Relaxed surfaces of Ag3BiF6 (P21/c)

Miller indices refer to the conventional cell with roughly a = 6.1 Å, b = 6.3 Å, c = 10.6 Å, beta = 122.4°. A slab's termination, or an adsorbate's site, needn't be the most stable one. Unless it was free, the lattice is the bulk crystal's, which may come from another functional.

A (11-3) slab (36 Ag, 12 Bi and 72 F atoms), relaxed in r2SCAN+rVV10 with the first 42 atoms held:
120
Lattice="8.6656 0 0 -0.2345 12.6493 0 0 0 31.7521" pbc="T T F"
F 1.908 11.149 12.829
F 4.135 5.297 13.324
F 1.555 7.924 13.448
F 7.615 10.064 13.63
F 0.581 1.49 13.743
F 4.878 12.226 13.839
Ag 7.284 12.564 14.15
Ag 2.789 0.31 14.347
F 3.241 2.704 14.388
Bi 1.143 3.543 14.476
Ag 5.476 3.543 14.476
Bi 1.026 9.868 14.476
Ag 5.359 9.868 14.476
F 7.711 4.382 14.565
Ag 8.163 6.775 14.606
Ag 3.434 7.171 14.803
F 5.84 7.509 15.114
F 1.706 5.596 15.21
F 3.103 9.672 15.323
F 0.498 11.811 15.504
F 6.817 1.789 15.629
F 0.145 8.586 16.124
F 6.229 11.213 16.248
F 3.859 0.703 16.429
F 5.256 4.78 16.542
F 1.122 2.866 16.639
Ag 3.528 3.204 16.949
Ag 7.464 3.6 17.146
F 7.916 5.993 17.188
Ag 1.603 0.507 17.276
Bi 5.935 0.507 17.276
Ag 1.485 6.832 17.276
Bi 5.818 6.832 17.276
F 3.72 7.671 17.364
Ag 4.172 10.065 17.406
Ag 8.109 10.46 17.602
F 1.849 10.798 17.913
F 6.38 8.885 18.009
F 8.012 0.311 18.123
F 5.407 2.451 18.304
F 2.826 5.079 18.428
F 4.819 11.875 18.923
F 0.715 5.125 7.633
F 0.592 0.962 8.2
F 6.467 4.04 8.157
F 0.078 7.883 8.204
Ag 7.044 6.354 8.524
Bi -0.06 3.323 8.648
Bi 0.714 9.879 8.687
Ag 4.277 4.01 8.889
F 2.649 8.862 8.868
Ag 2.036 6.319 9.003
F 7.219 10.386 9.045
F 4.669 6.476 9.099
Ag 2.689 0.953 9.154
Ag 5.076 8.814 9.212
Ag 7.41 0.115 9.316
F 2.111 3.353 9.279
F 5.04 0.887 9.625
F 1.599 11.484 9.956
F 8.331 4.837 10.11
F 8.206 2.141 10.509
F 6.789 7.621 10.566
F 0.499 9.154 10.628
F 4.648 10.643 10.573
F 5.393 4.355 10.951
F 2.729 6.765 11.119
Ag 2.825 9.261 11.431
Ag 6.785 9.798 11.489
Ag 0.621 0.148 11.632
F 2.725 1.307 11.629
Bi 5.032 6.466 11.614
Ag 0.355 6.684 11.61
Bi 4.701 0.066 11.679
F 6.658 12.296 11.668
Ag 3.27 3.561 11.754
Ag 7.32 3.586 12.18
F 5.442 1.958 12.372
F 1.124 4.375 12.402
F 6.913 6.044 12.692
F 4.701 8.47 12.681
F 2.261 1.905 19.071
F 0.048 4.331 19.06
F 5.837 6 19.35
F 1.52 8.417 19.38
Ag 8.307 6.789 19.572
Ag 3.692 6.814 19.998
Ag 6.606 3.691 20.142
Bi 1.93 3.909 20.139
F 4.237 9.068 20.123
Ag 6.341 10.228 20.12
Bi 2.261 10.309 20.073
F 0.069 10.728 20.084
Ag 0.176 0.577 20.263
Ag 4.137 1.114 20.321
F 4.232 3.61 20.633
F 1.569 6.02 20.801
F 6.463 1.221 21.124
F 0.172 2.754 21.186
F 7.421 8.234 21.243
F 2.079 12.381 21.179
F 7.296 5.538 21.642
F 5.128 11.54 21.796
F 1.921 9.488 22.127
Ag 8.217 10.26 22.436
Ag 1.886 1.561 22.54
F 4.851 7.022 22.473
Ag 4.273 9.423 22.598
F 2.292 3.899 22.653
Ag 4.925 4.056 22.749
F 8.173 12.639 22.707
F 4.313 1.513 22.884
Ag 2.684 6.365 22.863
Bi 6.247 0.496 23.065
Bi 7.022 7.052 23.105
Ag 8.583 4.021 23.228
F 6.884 2.493 23.549
F 0.495 6.335 23.596
F 6.37 9.413 23.552
F 6.247 5.25 24.119

A (10-2) slab (30 Ag, 10 Bi and 60 F atoms), relaxed in r2SCAN+rVV10 with the first 38 atoms held:
100
Lattice="6.3647 0 0 0 10.9339 0 0 0 36.5075" pbc="T T F"
F 1.386 3.262 14.17
F 1.796 8.729 14.17
Ag 2.664 5.419 14.763
Ag 0.519 10.886 14.763
F 4.251 3.583 14.98
F 5.296 9.05 14.98
F 2.597 0.822 15.723
F 0.585 6.289 15.723
Ag 0 3.891 16.049
Ag 3.182 9.358 16.049
F 5.779 1.493 16.375
F 3.768 6.96 16.375
F 2.114 4.198 17.118
F 1.068 9.665 17.118
Ag 3.701 2.363 17.335
Ag 5.846 7.83 17.335
F 4.979 4.519 17.928
F 4.568 9.986 17.928
Bi 0 0.369 18.254
Bi 3.182 5.836 18.254
F 1.796 1.686 18.58
F 1.386 7.153 18.58
Ag 0.519 3.842 19.173
Ag 2.664 9.309 19.173
F 5.296 2.007 19.389
F 4.251 7.474 19.389
F 2.597 4.713 20.132
F 0.585 10.18 20.132
Ag 3.182 2.315 20.459
Ag 0 7.782 20.459
F 5.779 5.383 20.785
F 3.768 10.85 20.785
F 1.068 2.622 21.528
F 2.114 8.089 21.528
Ag 5.846 0.787 21.744
Ag 3.701 6.254 21.744
F 4.568 2.943 22.337
F 4.979 8.41 22.337
F 3.882 10.582 7.641
F 5.105 3.628 7.68
Ag 3.629 1.893 7.935
F 1.244 1.502 8.527
Ag 4.072 5.493 8.603
Ag 5.898 10.791 8.591
F 2.068 6.775 8.751
F 4.928 7.669 8.96
Bi 3.044 8.813 9.111
Bi 0.419 3.434 9.314
F 2.732 3.707 9.391
F 1.072 9.622 9.828
F 5.285 1.98 9.907
Ag 0.379 7.173 10.493
F 3.994 10.302 10.45
F 5.681 4.997 10.554
Ag 2.984 1.469 10.654
F 2.953 7.874 11.05
F 0.991 2.711 11.277
Ag 3.21 5.474 11.32
Ag 6.337 0.223 11.44
F 5.892 8.777 12.124
F 3.789 3.309 12.157
F 2.017 0.336 12.723
F 1.26 5.944 12.669
Ag 3.65 9.418 12.845
Ag 5.947 4.056 12.891
F 4.52 6.132 13.342
F 5.016 0.684 13.382
Bi 3.196 1.968 13.867
Bi 6.342 7.424 13.854
Bi 0.013 4.238 22.64
Bi 3.159 9.716 22.653
F 1.834 5.521 23.125
F 1.338 0.073 23.165
Ag 2.764 2.15 23.617
Ag 0.468 7.722 23.663
F 4.443 0.261 23.839
F 5.199 5.869 23.785
F 0.607 2.897 24.35
F 2.709 8.363 24.384
Ag 3.155 5.983 25.067
Ag 0.027 0.732 25.187
F 4.174 3.495 25.231
F 6.135 9.265 25.458
Ag 6.166 4.737 25.854
F 2.499 1.208 25.953
Ag 3.561 9.966 26.014
F 0.812 6.838 26.057
F 2.103 4.225 26.601
F 4.255 7.518 26.68
F 5.914 2.498 27.117
Bi 3.601 2.772 27.194
Bi 6.227 8.326 27.397
F 1.746 9.47 27.547
F 5.25 10.365 27.756
Ag 0.889 0.713 27.905
Ag 2.716 6.349 27.916
F 4.426 4.703 27.98
Ag 0.446 4.312 28.573
F 1.922 2.577 28.828
F 0.699 6.558 28.866
